Monoclinic RbTlS5 from first principles

The starting structure is a guess, made by putting other elements into another crystal's structure, and relaxing or resizing it with learned potentials.

The geometry is from r2SCAN (our DFT code, 500 eV cutoff) under symmetry constraints. Single-point runs followed with the hybrid HSE06 (VASP). Values from PBEsol (our DFT code) follow a separate relaxation.

Computing times, on virtual CPUs of a shared AMD EPYC server
Method | k-points | One run
r2SCAN (our DFT code) | 4×4×6 | 51 s on 1 CPU
PBEsol (our DFT code) | 4×4×6 | 20 s on 1 CPU
SCAN (GPAW) | 4×4×6 | not given
HSE06 (VASP) | 2×2×3 | not given
DD-PBE0 (our DFT code) | 2×2×3 | 26 s on 1 CPU
One run is the wall time to compute the 7-atom cell from scratch, at fixed geometry with those k-points, plus any analysis of its bands, orbitals and charges, which differs between methods. One run of DD-PBE0 (our DFT code) leaves out the run for its permittivity.

Spin-orbit coupling is left out of the properties listed below, though the crystal holds Tl. The formation energy's elemental references include the S8 molecule.

The crystal is monoclinic (Cm). Its primitive cell in fractional coordinates:
a, b, c = 6.956, 6.956, 4.503 Å; α, β, γ = 103.4°, 103.4°, 80.96°
S 0.2847 0.2847 0.7616
S 0.6997 0.2499 0.4892
S 0.2499 0.6997 0.4892
S 0.4715 0.0967 0.4938
S 0.0967 0.4715 0.4938
Rb 0.9898 0.9898 0.9906
Tl 0.5872 0.5872 0.1486

Tl has 7 S at 3.00 to 3.57 Å.

Property | Method and value
Band gap (eV) | r2SCAN gives 1.66, HSE06 gives 2.38, PBEsol gives 1.20
Formation energy (eV/atom) | r2SCAN gives −0.476, PBEsol gives −0.384
Volume per atom (Å³) | r2SCAN gives 29.28, PBEsol gives 26.88
Mean static permittivity | r2SCAN gives 8.7, PBEsol gives 10.3
Bulk modulus (GPa) | PBEsol gives 11
Harmonic-mean electron mass (m_e) | r2SCAN gives 1.021, PBEsol gives 0.984

In r2SCAN the gap is indirect; the valence edge is mainly S p. HLE16 in the program VASP disagrees on the harmonic-mean electron mass, giving 1.484 m_e. The machine-learned potential MACE-MPA-0 disagrees on the volume per atom, giving 32.88 Å³.

At 0 K, r2SCAN finds no imaginary vibration at the zone centre, though the machine-learned potential MACE-MPA-0 finds a vibration that is very soft or unstable.